Relaxed structures from a DFT study of trisilylamine adsorbed on hydroxylated rutile SnO2(110), with 4.7 terminal OH and 4.7 bridging OH per nm²

They can include metastable forms and reference structures, such as a clean host or a free molecule. Learned potentials proposed many of the starting structures, and made any amorphous part.

A slab (H33NO108Si3Sn48), relaxed in r2SCAN+rVV10 with the first 90 atoms held:
193
Lattice="11.7086 0 0 4.0184 10.9974 0 0 0 36" pbc="T T F"
H 0.828 0.143 5.003
H 3.453 1.976 5.006
H 6.062 3.806 5
H 8.692 5.643 5.003
H 11.317 7.475 5.007
H 13.927 9.304 5.001
O 2.922 1.295 5.444
O 5.537 3.125 5.444
O 8.164 4.962 5.444
O 10.786 6.794 5.445
O 13.402 8.622 5.445
O 4.319 10.459 5.444
H 6.565 1.755 5.693
H 9.187 3.588 5.692
H 11.807 5.422 5.694
H 2.718 7.256 5.695
H 5.341 9.089 5.694
H 7.963 10.921 5.693
O 7.095 1.01 6.107
O 9.716 2.843 6.107
O 12.337 4.676 6.109
O 3.249 6.51 6.108
O 5.871 8.343 6.108
O 8.492 10.176 6.108
O 9.669 0.12 7.24
O 12.29 1.953 7.241
O 3.202 3.786 7.242
O 5.824 5.619 7.24
O 8.445 7.452 7.241
O 11.066 9.284 7.242
Sn 2.659 1.777 7.392
Sn 5.279 3.61 7.392
Sn 7.901 5.443 7.391
Sn 10.522 7.275 7.392
Sn 13.143 9.109 7.392
Sn 4.056 10.942 7.392
Sn 8.5 1.793 7.465
Sn 11.122 3.626 7.466
Sn 2.034 5.459 7.466
Sn 4.655 7.292 7.465
Sn 7.277 9.125 7.465
Sn 9.898 10.958 7.466
O 4.719 1.633 7.638
O 7.339 3.466 7.635
O 9.961 5.299 7.638
O 12.582 7.132 7.638
O 3.494 8.965 7.635
O 6.116 10.798 7.637
O 7.262 0.776 8.745
O 9.883 2.609 8.745
O 12.504 4.442 8.746
O 3.417 6.274 8.745
O 6.038 8.107 8.745
O 8.659 9.94 8.746
O 11.658 0.071 9.449
O 2.571 1.904 9.449
O 5.192 3.738 9.449
O 7.813 5.571 9.449
O 10.434 7.403 9.45
O 13.056 9.236 9.45
Sn 1.314 0.911 10.747
O 5.114 1.058 10.712
Sn 3.936 2.744 10.747
O 7.735 2.891 10.712
Sn 6.556 4.577 10.747
O 10.356 4.724 10.713
Sn 9.178 6.41 10.747
O 12.977 6.557 10.713
Sn 11.799 8.243 10.747
O 3.89 8.39 10.713
Sn 14.42 10.076 10.748
O 6.511 10.223 10.714
Sn 7.173 0.904 10.802
Sn 9.794 2.737 10.802
Sn 12.415 4.57 10.802
Sn 3.328 6.403 10.802
Sn 5.949 8.236 10.802
Sn 8.57 10.069 10.803
O 9.226 0.759 10.857
O 11.847 2.592 10.857
O 2.76 4.425 10.857
O 5.381 6.258 10.858
O 8.002 8.091 10.858
O 10.623 9.924 10.857
O 2.657 1.782 12.054
O 5.278 3.615 12.054
O 7.899 5.448 12.054
O 10.52 7.28 12.055
O 13.141 9.114 12.055
O 4.054 10.947 12.054
O 7.123 0.975 12.848
O 9.744 2.808 12.848
O 12.366 4.641 12.848
O 3.278 6.474 12.848
O 5.9 8.308 12.848
O 8.52 10.14 12.849
O 9.641 0.164 14.046
O 12.264 1.997 14.046
O 3.176 3.83 14.044
O 5.796 5.662 14.045
O 8.418 7.497 14.046
O 11.039 9.329 14.045
Sn 11.694 0.019 14.099
Sn 2.608 1.852 14.1
Sn 5.229 3.685 14.101
Sn 7.849 5.518 14.099
Sn 10.471 7.351 14.101
Sn 13.092 9.183 14.101
Sn 5.845 0.012 14.155
O 4.667 1.698 14.191
Sn 8.465 1.846 14.156
O 7.287 3.531 14.188
Sn 11.087 3.678 14.154
O 9.909 5.364 14.19
Sn 13.709 5.511 14.155
O 12.53 7.197 14.19
Sn 4.621 7.344 14.153
O 3.442 9.03 14.19
Sn 7.243 9.178 14.156
O 6.064 10.863 14.19
O 7.207 0.85 15.454
O 9.834 2.681 15.45
O 12.454 4.515 15.452
O 3.365 6.35 15.454
O 5.986 8.182 15.45
O 8.607 10.02 15.456
O 11.607 0.142 16.154
O 2.525 1.977 16.158
O 5.14 3.807 16.158
O 7.761 5.645 16.153
O 10.385 7.479 16.157
O 13.004 9.307 16.158
O 7.685 2.954 17.249
O 5.064 1.118 17.299
O 10.307 4.783 17.261
O 12.927 6.617 17.268
O 3.842 8.451 17.271
O 6.46 10.284 17.26
Sn 1.28 0.959 17.431
Sn 3.903 2.793 17.443
Sn 6.526 4.625 17.433
Sn 9.146 6.455 17.432
Sn 11.766 8.29 17.441
Sn 14.388 10.123 17.436
Sn 7.127 0.977 17.512
Sn 9.744 2.808 17.508
Sn 12.366 4.64 17.508
Sn 3.279 6.474 17.512
Sn 5.901 8.306 17.506
Sn 8.52 10.137 17.516
O 9.203 0.798 17.654
O 11.821 2.632 17.659
O 2.734 4.466 17.664
O 5.356 6.3 17.661
O 7.977 8.128 17.652
O 10.597 9.967 17.667
O 2.676 1.746 18.795
O 5.308 3.587 18.795
O 7.931 5.405 18.791
O 10.551 7.228 18.792
O 13.177 9.072 18.794
O 4.085 10.909 18.793
H 3.198 1.005 19.218
H 5.84 2.849 19.218
H 8.463 4.658 19.203
H 11.084 6.479 19.201
H 13.706 8.326 19.209
H 4.615 10.167 19.209
O 6.921 1.512 19.45
O 9.474 3.287 19.456
O 12.101 5.119 19.458
O 3.017 6.955 19.46
O 5.665 8.801 19.457
O 8.21 10.561 19.474
H 7.596 9.9 19.835
H 8.915 2.615 19.876
H 11.574 4.437 19.898
H 2.489 6.273 19.9
H 5.166 8.116 19.922
H 6.478 0.841 19.993
H 10.878 9.421 20.431
H 4.331 2.067 21.089
H 8.92 8.905 21.788
Si 10.231 9.591 21.751
H 8.627 0.62 21.953
N 6.024 0.283 22.125
H 3.384 0.127 22.2
Si 4.497 1.105 22.208
H 7.264 2.59 22.361
Si 7.437 1.147 22.667
H 11.128 8.982 22.771
H 4.45 1.891 23.469
H 7.647 0.991 24.128

A slab (H33NO108Si3Sn48), relaxed in r2SCAN+rVV10 with the first 90 atoms held:
193
Lattice="11.7086 0 0 4.0184 10.9974 0 0 0 36" pbc="T T F"
H 0.828 0.143 5.003
H 3.453 1.976 5.006
H 6.062 3.806 5
H 8.692 5.643 5.003
H 11.317 7.475 5.007
H 13.927 9.304 5.001
O 2.922 1.295 5.444
O 5.537 3.125 5.444
O 8.164 4.962 5.444
O 10.786 6.794 5.445
O 13.402 8.622 5.445
O 4.319 10.459 5.444
H 6.565 1.755 5.693
H 9.187 3.588 5.692
H 11.807 5.422 5.694
H 2.718 7.256 5.695
H 5.341 9.089 5.694
H 7.963 10.921 5.693
O 7.095 1.01 6.107
O 9.716 2.843 6.107
O 12.337 4.676 6.109
O 3.249 6.51 6.108
O 5.871 8.343 6.108
O 8.492 10.176 6.108
O 9.669 0.12 7.24
O 12.29 1.953 7.241
O 3.202 3.786 7.242
O 5.824 5.619 7.24
O 8.445 7.452 7.241
O 11.066 9.284 7.242
Sn 2.659 1.777 7.392
Sn 5.279 3.61 7.392
Sn 7.901 5.443 7.391
Sn 10.522 7.275 7.392
Sn 13.143 9.109 7.392
Sn 4.056 10.942 7.392
Sn 8.5 1.793 7.465
Sn 11.122 3.626 7.466
Sn 2.034 5.459 7.466
Sn 4.655 7.292 7.465
Sn 7.277 9.125 7.465
Sn 9.898 10.958 7.466
O 4.719 1.633 7.638
O 7.339 3.466 7.635
O 9.961 5.299 7.638
O 12.582 7.132 7.638
O 3.494 8.965 7.635
O 6.116 10.798 7.637
O 7.262 0.776 8.745
O 9.883 2.609 8.745
O 12.504 4.442 8.746
O 3.417 6.274 8.745
O 6.038 8.107 8.745
O 8.659 9.94 8.746
O 11.658 0.071 9.449
O 2.571 1.904 9.449
O 5.192 3.738 9.449
O 7.813 5.571 9.449
O 10.434 7.403 9.45
O 13.056 9.236 9.45
Sn 1.314 0.911 10.747
O 5.114 1.058 10.712
Sn 3.936 2.744 10.747
O 7.735 2.891 10.712
Sn 6.556 4.577 10.747
O 10.356 4.724 10.713
Sn 9.178 6.41 10.747
O 12.977 6.557 10.713
Sn 11.799 8.243 10.747
O 3.89 8.39 10.713
Sn 14.42 10.076 10.748
O 6.511 10.223 10.714
Sn 7.173 0.904 10.802
Sn 9.794 2.737 10.802
Sn 12.415 4.57 10.802
Sn 3.328 6.403 10.802
Sn 5.949 8.236 10.802
Sn 8.57 10.069 10.803
O 9.226 0.759 10.857
O 11.847 2.592 10.857
O 2.76 4.425 10.857
O 5.381 6.258 10.858
O 8.002 8.091 10.858
O 10.623 9.924 10.857
O 2.657 1.782 12.054
O 5.278 3.615 12.054
O 7.899 5.448 12.054
O 10.52 7.28 12.055
O 13.141 9.114 12.055
O 4.054 10.947 12.054
O 7.124 0.974 12.848
O 9.745 2.807 12.848
O 12.366 4.64 12.848
O 3.279 6.474 12.848
O 5.899 8.306 12.848
O 8.522 10.139 12.848
O 9.643 0.162 14.046
O 12.264 1.995 14.045
O 3.178 3.829 14.046
O 5.798 5.662 14.045
O 8.419 7.494 14.046
O 11.041 9.328 14.046
Sn 11.696 0.017 14.1
Sn 2.609 1.851 14.1
Sn 5.23 3.683 14.1
Sn 7.851 5.516 14.101
Sn 10.472 7.349 14.1
Sn 13.094 9.182 14.101
Sn 5.847 0.011 14.156
O 4.668 1.697 14.188
Sn 8.467 1.843 14.154
O 7.289 3.529 14.19
Sn 11.088 3.677 14.155
O 9.91 5.362 14.19
Sn 13.71 5.51 14.155
O 12.531 7.195 14.19
Sn 4.622 7.342 14.156
O 3.444 9.028 14.19
Sn 7.243 9.175 14.154
O 6.065 10.861 14.19
O 7.212 0.851 15.454
O 9.831 2.681 15.452
O 12.455 4.514 15.451
O 3.367 6.348 15.453
O 5.988 8.181 15.453
O 8.61 10.01 15.451
O 11.61 0.141 16.156
O 2.522 1.976 16.155
O 5.147 3.808 16.157
O 7.763 5.639 16.159
O 10.386 7.474 16.156
O 13.008 9.306 16.158
O 5.062 1.116 17.255
O 7.689 2.95 17.283
O 10.307 4.782 17.258
O 12.929 6.614 17.268
O 3.843 8.447 17.27
O 6.466 10.281 17.267
Sn 1.286 0.956 17.435
Sn 3.905 2.791 17.434
Sn 6.525 4.623 17.441
Sn 9.148 6.454 17.436
Sn 11.768 8.286 17.436
Sn 14.391 10.121 17.435
Sn 7.122 0.975 17.512
Sn 9.749 2.805 17.51
Sn 12.368 4.636 17.507
Sn 3.281 6.471 17.512
Sn 5.903 8.304 17.511
Sn 8.525 10.136 17.506
O 9.199 0.797 17.662
O 11.825 2.627 17.652
O 2.737 4.463 17.658
O 5.358 6.297 17.664
O 7.981 8.129 17.662
O 10.602 9.961 17.658
O 2.689 1.742 18.794
O 5.307 3.573 18.794
O 7.932 5.407 18.797
O 10.552 7.238 18.794
O 13.181 9.063 18.792
O 4.089 10.903 18.793
H 3.22 0.999 19.208
H 5.836 2.824 19.206
H 8.46 4.666 19.217
H 11.083 6.496 19.212
H 13.711 8.315 19.207
H 4.623 10.157 19.206
O 6.804 1.434 19.463
O 9.525 3.308 19.458
O 12.103 5.103 19.455
O 3.017 6.949 19.463
O 5.653 8.798 19.456
O 8.284 10.633 19.456
H 6.197 0.776 19.836
H 11.551 4.428 19.877
H 2.478 6.271 19.897
H 5.14 8.122 19.922
H 7.777 9.949 19.916
H 9.082 2.603 19.95
H 9.398 0.46 20.413
H 11.421 10.107 20.934
H 12.301 7.367 21.136
Si 12.658 10.736 21.459
H 11.691 0.024 22.014
H 4.441 8.634 22.05
N 13.633 9.449 22.104
Si 12.888 7.91 22.386
H 8.264 0.722 22.509
Si 3.57 9.715 22.573
H 13.934 6.98 22.883
H 11.801 8 23.394
H 3.733 9.748 24.05

A slab (H33NO108Si3Sn48), relaxed in r2SCAN+rVV10 with the first 90 atoms held:
193
Lattice="11.7086 0 0 4.0184 10.9974 0 0 0 36" pbc="T T F"
H 0.828 0.143 5.003
H 3.453 1.976 5.006
H 6.062 3.806 5
H 8.692 5.643 5.003
H 11.317 7.475 5.007
H 13.927 9.304 5.001
O 2.922 1.295 5.444
O 5.537 3.125 5.444
O 8.164 4.962 5.444
O 10.786 6.794 5.445
O 13.402 8.622 5.445
O 4.319 10.459 5.444
H 6.565 1.755 5.693
H 9.187 3.588 5.692
H 11.807 5.422 5.694
H 2.718 7.256 5.695
H 5.341 9.089 5.694
H 7.963 10.921 5.693
O 7.095 1.01 6.107
O 9.716 2.843 6.107
O 12.337 4.676 6.109
O 3.249 6.51 6.108
O 5.871 8.343 6.108
O 8.492 10.176 6.108
O 9.669 0.12 7.24
O 12.29 1.953 7.241
O 3.202 3.786 7.242
O 5.824 5.619 7.24
O 8.445 7.452 7.241
O 11.066 9.284 7.242
Sn 2.659 1.777 7.392
Sn 5.279 3.61 7.392
Sn 7.901 5.443 7.391
Sn 10.522 7.275 7.392
Sn 13.143 9.109 7.392
Sn 4.056 10.942 7.392
Sn 8.5 1.793 7.465
Sn 11.122 3.626 7.466
Sn 2.034 5.459 7.466
Sn 4.655 7.292 7.465
Sn 7.277 9.125 7.465
Sn 9.898 10.958 7.466
O 4.719 1.633 7.638
O 7.339 3.466 7.635
O 9.961 5.299 7.638
O 12.582 7.132 7.638
O 3.494 8.965 7.635
O 6.116 10.798 7.637
O 7.262 0.776 8.745
O 9.883 2.609 8.745
O 12.504 4.442 8.746
O 3.417 6.274 8.745
O 6.038 8.107 8.745
O 8.659 9.94 8.746
O 11.658 0.071 9.449
O 2.571 1.904 9.449
O 5.192 3.738 9.449
O 7.813 5.571 9.449
O 10.434 7.403 9.45
O 13.056 9.236 9.45
Sn 1.314 0.911 10.747
O 5.114 1.058 10.712
Sn 3.936 2.744 10.747
O 7.735 2.891 10.712
Sn 6.556 4.577 10.747
O 10.356 4.724 10.713
Sn 9.178 6.41 10.747
O 12.977 6.557 10.713
Sn 11.799 8.243 10.747
O 3.89 8.39 10.713
Sn 14.42 10.076 10.748
O 6.511 10.223 10.714
Sn 7.173 0.904 10.802
Sn 9.794 2.737 10.802
Sn 12.415 4.57 10.802
Sn 3.328 6.403 10.802
Sn 5.949 8.236 10.802
Sn 8.57 10.069 10.803
O 9.226 0.759 10.857
O 11.847 2.592 10.857
O 2.76 4.425 10.857
O 5.381 6.258 10.858
O 8.002 8.091 10.858
O 10.623 9.924 10.857
O 2.657 1.782 12.054
O 5.278 3.615 12.054
O 7.899 5.448 12.054
O 10.52 7.28 12.055
O 13.141 9.114 12.055
O 4.054 10.947 12.054
O 7.123 0.976 12.848
O 9.744 2.809 12.848
O 12.365 4.642 12.848
O 3.278 6.475 12.848
O 5.898 8.308 12.848
O 8.52 10.141 12.848
O 9.642 0.165 14.044
O 12.262 1.998 14.044
O 3.176 3.832 14.045
O 5.796 5.664 14.044
O 8.417 7.496 14.045
O 11.039 9.33 14.046
Sn 11.695 0.02 14.1
Sn 2.607 1.853 14.099
Sn 5.229 3.686 14.1
Sn 7.849 5.519 14.1
Sn 10.47 7.352 14.1
Sn 13.092 9.184 14.101
Sn 5.845 0.014 14.155
O 4.666 1.699 14.189
Sn 8.466 1.846 14.154
O 7.288 3.532 14.191
Sn 11.086 3.679 14.155
O 9.908 5.365 14.19
Sn 13.708 5.513 14.155
O 12.53 7.198 14.191
Sn 4.621 7.345 14.155
O 3.442 9.031 14.19
Sn 7.241 9.178 14.154
O 6.063 10.864 14.19
O 7.21 0.854 15.454
O 9.829 2.684 15.452
O 12.453 4.517 15.451
O 3.365 6.351 15.454
O 5.986 8.183 15.453
O 8.608 10.014 15.451
O 11.607 0.144 16.156
O 2.52 1.98 16.154
O 5.144 3.812 16.156
O 7.76 5.644 16.158
O 10.383 7.478 16.156
O 13.005 9.31 16.158
O 5.06 1.12 17.256
O 7.686 2.954 17.282
O 10.304 4.786 17.259
O 12.926 6.619 17.267
O 3.84 8.452 17.271
O 6.463 10.286 17.265
Sn 1.283 0.96 17.434
Sn 3.902 2.795 17.434
Sn 6.522 4.627 17.441
Sn 9.145 6.458 17.435
Sn 11.765 8.29 17.436
Sn 14.388 10.125 17.436
Sn 7.119 0.978 17.512
Sn 9.746 2.809 17.509
Sn 12.365 4.641 17.507
Sn 3.278 6.475 17.512
Sn 5.9 8.309 17.511
Sn 8.522 10.14 17.506
O 9.196 0.801 17.662
O 11.822 2.631 17.651
O 2.734 4.468 17.658
O 5.355 6.301 17.666
O 7.978 8.133 17.661
O 10.599 9.965 17.658
O 2.686 1.746 18.793
O 5.305 3.578 18.794
O 7.929 5.411 18.797
O 10.548 7.242 18.794
O 13.178 9.067 18.792
O 4.086 10.908 18.792
H 3.216 1.002 19.207
H 5.833 2.828 19.207
H 8.458 4.67 19.216
H 11.078 6.501 19.212
H 13.707 8.318 19.208
H 4.62 10.164 19.207
O 6.807 1.44 19.463
O 9.52 3.31 19.458
O 12.101 5.107 19.454
O 3.01 6.951 19.463
O 5.653 8.807 19.456
O 8.277 10.635 19.456
H 6.205 0.78 19.842
H 9.071 2.606 19.946
H 11.552 4.43 19.878
H 2.469 6.273 19.893
H 5.148 8.129 19.926
H 7.765 9.953 19.912
H 9.414 0.451 20.424
H 11.428 10.113 20.943
H 12.273 7.35 21.134
Si 12.675 10.721 21.467
H 4.059 10.914 21.93
H 4.416 8.513 22.043
N 13.64 9.414 22.09
Si 12.864 7.892 22.382
H 8.296 0.697 22.532
Si 3.589 9.642 22.536
H 13.888 6.946 22.892
H 11.773 8.016 23.382
H 3.769 9.719 24.009

A slab (H33NO108Si3Sn48), relaxed in r2SCAN+rVV10 with the first 90 atoms held:
193
Lattice="11.7086 0 0 4.0184 10.9974 0 0 0 36" pbc="T T F"
H 0.828 0.143 5.003
H 3.453 1.976 5.006
H 6.062 3.806 5
H 8.692 5.643 5.003
H 11.317 7.475 5.007
H 13.927 9.304 5.001
O 2.922 1.295 5.444
O 5.537 3.125 5.444
O 8.164 4.962 5.444
O 10.786 6.794 5.445
O 13.402 8.622 5.445
O 4.319 10.459 5.444
H 6.565 1.755 5.693
H 9.187 3.588 5.692
H 11.807 5.422 5.694
H 2.718 7.256 5.695
H 5.341 9.089 5.694
H 7.963 10.921 5.693
O 7.095 1.01 6.107
O 9.716 2.843 6.107
O 12.337 4.676 6.109
O 3.249 6.51 6.108
O 5.871 8.343 6.108
O 8.492 10.176 6.108
O 9.669 0.12 7.24
O 12.29 1.953 7.241
O 3.202 3.786 7.242
O 5.824 5.619 7.24
O 8.445 7.452 7.241
O 11.066 9.284 7.242
Sn 2.659 1.777 7.392
Sn 5.279 3.61 7.392
Sn 7.901 5.443 7.391
Sn 10.522 7.275 7.392
Sn 13.143 9.109 7.392
Sn 4.056 10.942 7.392
Sn 8.5 1.793 7.465
Sn 11.122 3.626 7.466
Sn 2.034 5.459 7.466
Sn 4.655 7.292 7.465
Sn 7.277 9.125 7.465
Sn 9.898 10.958 7.466
O 4.719 1.633 7.638
O 7.339 3.466 7.635
O 9.961 5.299 7.638
O 12.582 7.132 7.638
O 3.494 8.965 7.635
O 6.116 10.798 7.637
O 7.262 0.776 8.745
O 9.883 2.609 8.745
O 12.504 4.442 8.746
O 3.417 6.274 8.745
O 6.038 8.107 8.745
O 8.659 9.94 8.746
O 11.658 0.071 9.449
O 2.571 1.904 9.449
O 5.192 3.738 9.449
O 7.813 5.571 9.449
O 10.434 7.403 9.45
O 13.056 9.236 9.45
Sn 1.314 0.911 10.747
O 5.114 1.058 10.712
Sn 3.936 2.744 10.747
O 7.735 2.891 10.712
Sn 6.556 4.577 10.747
O 10.356 4.724 10.713
Sn 9.178 6.41 10.747
O 12.977 6.557 10.713
Sn 11.799 8.243 10.747
O 3.89 8.39 10.713
Sn 14.42 10.076 10.748
O 6.511 10.223 10.714
Sn 7.173 0.904 10.802
Sn 9.794 2.737 10.802
Sn 12.415 4.57 10.802
Sn 3.328 6.403 10.802
Sn 5.949 8.236 10.802
Sn 8.57 10.069 10.803
O 9.226 0.759 10.857
O 11.847 2.592 10.857
O 2.76 4.425 10.857
O 5.381 6.258 10.858
O 8.002 8.091 10.858
O 10.623 9.924 10.857
O 2.657 1.782 12.054
O 5.278 3.615 12.054
O 7.899 5.448 12.054
O 10.52 7.28 12.055
O 13.141 9.114 12.055
O 4.054 10.947 12.054
O 7.123 0.976 12.848
O 9.744 2.809 12.848
O 12.365 4.642 12.848
O 3.276 6.474 12.848
O 5.899 8.308 12.847
O 8.52 10.141 12.848
O 9.642 0.165 14.044
O 12.262 1.997 14.044
O 3.175 3.83 14.044
O 5.796 5.663 14.043
O 8.418 7.496 14.044
O 11.039 9.329 14.045
Sn 11.694 0.019 14.101
Sn 2.607 1.852 14.1
Sn 5.228 3.686 14.1
Sn 7.849 5.518 14.1
Sn 10.471 7.351 14.1
Sn 13.092 9.184 14.101
Sn 5.845 0.013 14.154
O 4.666 1.699 14.19
Sn 8.466 1.846 14.155
O 7.287 3.532 14.191
Sn 11.087 3.678 14.154
O 9.908 5.364 14.191
Sn 13.708 5.511 14.156
O 12.53 7.197 14.19
Sn 4.62 7.344 14.152
O 3.442 9.03 14.19
Sn 7.242 9.178 14.153
O 6.063 10.863 14.19
O 5.986 8.179 15.449
O 7.211 0.85 15.452
O 9.832 2.684 15.454
O 12.453 4.514 15.452
O 3.367 6.349 15.453
O 8.608 10.014 15.451
O 11.606 0.145 16.158
O 2.517 1.98 16.156
O 5.139 3.814 16.155
O 7.76 5.646 16.156
O 10.383 7.477 16.156
O 13.005 9.311 16.157
O 5.063 1.119 17.263
O 7.684 2.952 17.264
O 10.306 4.786 17.269
O 12.924 6.618 17.257
O 3.839 8.451 17.27
O 6.461 10.286 17.256
Sn 1.281 0.959 17.437
Sn 3.902 2.792 17.434
Sn 6.523 4.625 17.435
Sn 9.145 6.459 17.436
Sn 11.766 8.292 17.436
Sn 14.386 10.124 17.441
Sn 7.123 0.976 17.508
Sn 9.744 2.809 17.512
Sn 12.366 4.641 17.509
Sn 3.276 6.476 17.511
Sn 5.901 8.307 17.502
Sn 8.52 10.14 17.509
O 9.199 0.801 17.664
O 11.821 2.634 17.665
O 2.734 4.467 17.66
O 5.353 6.299 17.676
O 7.978 8.132 17.656
O 10.597 9.966 17.661
O 2.688 1.742 18.794
O 5.313 3.566 18.788
O 7.928 5.409 18.792
O 10.55 7.243 18.795
O 13.168 9.076 18.795
O 4.083 10.908 18.797
H 3.219 0.995 19.206
H 5.846 2.818 19.199
H 8.457 4.664 19.21
H 11.08 6.499 19.21
H 13.697 8.327 19.209
H 4.61 10.163 19.214
O 5.659 8.806 19.442
O 6.859 1.459 19.457
O 9.478 3.293 19.46
O 12.118 5.132 19.458
O 2.976 6.949 19.457
O 8.258 10.622 19.457
H 6.33 0.778 19.897
H 8.949 2.613 19.9
H 11.605 4.448 19.912
H 2.418 6.272 19.867
H 5.215 8.095 19.93
H 7.72 9.945 19.892
H 7.784 7.468 20.989
H 4.071 4.92 21.058
H 6.493 4.834 21.323
H 3.657 9.104 21.495
Si 5.218 5.342 21.891
N 5.332 7.08 21.959
Si 6.912 7.795 22.142
H 6.738 9.266 22.25
Si 3.924 7.987 22.435
H 2.766 7.059 22.463
H 5.048 4.761 23.249
H 7.571 7.304 23.38
H 4.106 8.568 23.791

A slab (H33NO108Si3Sn48), relaxed in r2SCAN+rVV10 with the first 90 atoms held:
193
Lattice="11.7086 0 0 4.0184 10.9974 0 0 0 36" pbc="T T F"
H 0.828 0.143 5.003
H 3.453 1.976 5.006
H 6.062 3.806 5
H 8.692 5.643 5.003
H 11.317 7.475 5.007
H 13.927 9.304 5.001
O 2.922 1.295 5.444
O 5.537 3.125 5.444
O 8.164 4.962 5.444
O 10.786 6.794 5.445
O 13.402 8.622 5.445
O 4.319 10.459 5.444
H 6.565 1.755 5.693
H 9.187 3.588 5.692
H 11.807 5.422 5.694
H 2.718 7.256 5.695
H 5.341 9.089 5.694
H 7.963 10.921 5.693
O 7.095 1.01 6.107
O 9.716 2.843 6.107
O 12.337 4.676 6.109
O 3.249 6.51 6.108
O 5.871 8.343 6.108
O 8.492 10.176 6.108
O 9.669 0.12 7.24
O 12.29 1.953 7.241
O 3.202 3.786 7.242
O 5.824 5.619 7.24
O 8.445 7.452 7.241
O 11.066 9.284 7.242
Sn 2.659 1.777 7.392
Sn 5.279 3.61 7.392
Sn 7.901 5.443 7.391
Sn 10.522 7.275 7.392
Sn 13.143 9.109 7.392
Sn 4.056 10.942 7.392
Sn 8.5 1.793 7.465
Sn 11.122 3.626 7.466
Sn 2.034 5.459 7.466
Sn 4.655 7.292 7.465
Sn 7.277 9.125 7.465
Sn 9.898 10.958 7.466
O 4.719 1.633 7.638
O 7.339 3.466 7.635
O 9.961 5.299 7.638
O 12.582 7.132 7.638
O 3.494 8.965 7.635
O 6.116 10.798 7.637
O 7.262 0.776 8.745
O 9.883 2.609 8.745
O 12.504 4.442 8.746
O 3.417 6.274 8.745
O 6.038 8.107 8.745
O 8.659 9.94 8.746
O 11.658 0.071 9.449
O 2.571 1.904 9.449
O 5.192 3.738 9.449
O 7.813 5.571 9.449
O 10.434 7.403 9.45
O 13.056 9.236 9.45
Sn 1.314 0.911 10.747
O 5.114 1.058 10.712
Sn 3.936 2.744 10.747
O 7.735 2.891 10.712
Sn 6.556 4.577 10.747
O 10.356 4.724 10.713
Sn 9.178 6.41 10.747
O 12.977 6.557 10.713
Sn 11.799 8.243 10.747
O 3.89 8.39 10.713
Sn 14.42 10.076 10.748
O 6.511 10.223 10.714
Sn 7.173 0.904 10.802
Sn 9.794 2.737 10.802
Sn 12.415 4.57 10.802
Sn 3.328 6.403 10.802
Sn 5.949 8.236 10.802
Sn 8.57 10.069 10.803
O 9.226 0.759 10.857
O 11.847 2.592 10.857
O 2.76 4.425 10.857
O 5.381 6.258 10.858
O 8.002 8.091 10.858
O 10.623 9.924 10.857
O 2.657 1.782 12.054
O 5.278 3.615 12.054
O 7.899 5.448 12.054
O 10.52 7.28 12.055
O 13.141 9.114 12.055
O 4.054 10.947 12.054
O 7.143 0.975 12.864
O 9.744 2.791 12.868
O 12.367 4.63 12.857
O 3.285 6.47 12.859
O 5.901 8.299 12.86
O 8.524 10.133 12.853
Sn 5.858 0.016 14.131
Sn 11.699 0.011 14.101
O 9.644 0.158 14.127
Sn 2.614 1.845 14.095
O 12.267 1.991 14.117
Sn 5.236 3.679 14.096
Sn 11.085 3.672 14.15
O 3.178 3.83 14.105
Sn 7.855 5.509 14.099
Sn 13.71 5.508 14.139
O 5.798 5.664 14.101
Sn 4.627 7.345 14.149
Sn 10.475 7.344 14.098
O 8.416 7.494 14.107
Sn 7.235 9.17 14.141
Sn 13.099 9.174 14.103
O 11.045 9.325 14.11
O 4.67 1.694 14.23
Sn 8.468 1.843 14.191
O 7.292 3.527 14.226
O 9.911 5.361 14.234
O 12.534 7.19 14.231
O 3.447 9.025 14.233
O 6.067 10.857 14.228
O 8.597 10.028 15.439
O 7.179 0.853 15.508
O 9.845 2.697 15.5
O 12.441 4.543 15.476
O 3.35 6.394 15.478
O 5.945 8.222 15.518
O 11.653 0.066 16.214
O 2.546 1.936 16.196
O 5.163 3.787 16.185
O 7.77 5.63 16.194
O 10.415 7.44 16.201
O 13.054 9.246 16.217
O 7.706 2.949 17.314
Sn 3.924 2.776 17.445
O 10.346 4.784 17.43
Sn 8.548 10.095 17.431
Sn 1.286 0.963 17.457
O 5.039 1.067 17.459
Sn 9.747 2.79 17.544
Sn 6.539 4.6 17.461
Sn 12.39 4.616 17.499
Sn 3.316 6.419 17.491
Sn 9.154 6.434 17.455
O 12.973 6.623 17.474
Sn 11.766 8.284 17.468
Sn 14.386 10.121 17.487
O 6.493 10.282 17.467
Sn 7.129 0.964 17.566
O 2.753 4.442 17.638
Sn 5.931 8.277 17.569
O 9.206 0.782 17.692
O 8 8.117 17.682
O 3.848 8.412 17.664
O 10.578 9.942 17.744
O 11.827 2.63 17.761
O 5.359 6.28 17.772
O 5.309 3.556 18.838
O 2.635 1.832 18.873
O 7.928 5.41 18.853
O 10.52 7.27 18.876
O 13.095 9.158 18.893
O 4.06 10.979 18.883
H 5.834 2.801 19.25
H 8.434 4.669 19.282
H 11.006 6.564 19.347
H 4.566 10.287 19.344
H 3.121 1.17 19.392
H 13.558 8.504 19.439
O 6.822 1.413 19.521
O 9.306 3.115 19.521
O 12.372 5.068 19.553
O 6.021 8.705 19.63
O 8.16 10.251 19.647
H 13.639 5.83 19.69
O 2.865 6.319 19.724
H 7.416 9.584 19.796
H 7.652 1.788 19.859
H 10.08 3.066 20.089
H 12.381 4.269 20.094
H 8.925 10.028 20.193
Si 5.359 8.206 21.026
H 3.768 4.319 21.124
Si 3.651 5.794 21.11
H 6.683 4.267 21.159
N 5.21 6.493 21.208
H 3.976 8.752 21.151
H 7.787 6.393 21.643
Si 6.562 5.58 21.828
H 6.213 8.744 22.116
H 2.758 6.229 22.212
H 6.384 5.335 23.285
H 4.717 7.528 24.3
H 4.08 7.907 24.341
